Relaxed structures: P4/nmm LaSF(001) on Pm-3m BaSnO3(100)

1 cell of LaSF(001) on 1 of BaSnO3(100), with [010] along [010]; the film is strained by +2.1% and +2.1% in the plane and −2.2% along its normal. The learned potential PET-MAD placed the film on the substrate, for up to three pairs of terminations. DFT then relaxed up to 6 Å on each side of the interface, with the rest of the substrate held and the rest of the film rigid, and the same atoms of each slab alone.

The strained slab of P4/nmm LaSF(001) alone (6 F, 6 La and 6 S atoms), relaxed in r2SCAN+rVV10:
18
Lattice="4.1233 0 0 0 4.1233 0 0 0 32" pbc="T T F"
S 2.052 2.077 6.81
La 4.114 0.015 7.669
F 2.053 0.015 9.222
F 4.114 2.076 9.222
La 2.052 2.077 10.767
S 4.114 0.015 11.56
S 2.052 2.077 13.66
La 4.114 0.015 14.444
F 2.052 0.015 15.997
F 4.114 2.077 16
La 2.052 2.077 17.553
S 4.114 0.015 18.338
S 2.052 2.077 20.438
La 4.115 0.014 21.222
F 2.054 0.011 22.788
F 4.114 2.075 22.79
La 2.051 2.075 24.361
S 4.11 0.02 25.221

The interface (5 Ba, 6 F, 6 La, 15 O, 6 S and 5 Sn atoms), relaxed in r2SCAN+rVV10:
43
Lattice="4.1233 0 0 0 4.1233 0 0 0 53.76" pbc="T T F"
Sn 2.06 2.06 7.331
O 4.122 2.059 7.313
O 2.064 4.122 7.313
Ba 4.122 4.12 9.304
O 2.062 2.061 9.357
O 0.001 2.061 11.413
Sn 2.062 2.06 11.419
O 2.064 4.122 11.414
Ba 0 0 13.474
O 2.062 2.062 13.474
O 2.062 0 15.535
O 0 2.062 15.535
Sn 2.062 2.062 15.535
Ba 0 0 17.597
O 2.062 2.062 17.597
O 2.062 0 19.659
O 0 2.062 19.659
Sn 2.062 2.062 19.659
Ba 0 0 21.693
O 2.062 2.062 21.721
O 2.061 0 23.744
O 0 2.062 23.744
Sn 2.061 2.062 23.803
Ba 0 0 25.626
O 2.061 2.062 25.875
S 4.122 0.004 28.632
La 2.06 2.066 29.281
F 2.06 0.005 30.854
F 4.122 2.066 30.854
La 4.122 0.005 32.394
S 2.06 2.066 33.183
S 4.122 0.004 35.283
La 2.06 2.067 36.067
F 2.06 0.005 37.624
F 4.122 2.066 37.62
La 4.122 0.005 39.176
S 2.06 2.066 39.961
S 4.122 0.004 42.061
La 2.062 2.065 42.845
F 2.061 0.003 44.413
F 0.001 2.062 44.412
La 4.121 0.003 45.985
S 2.056 2.071 46.845
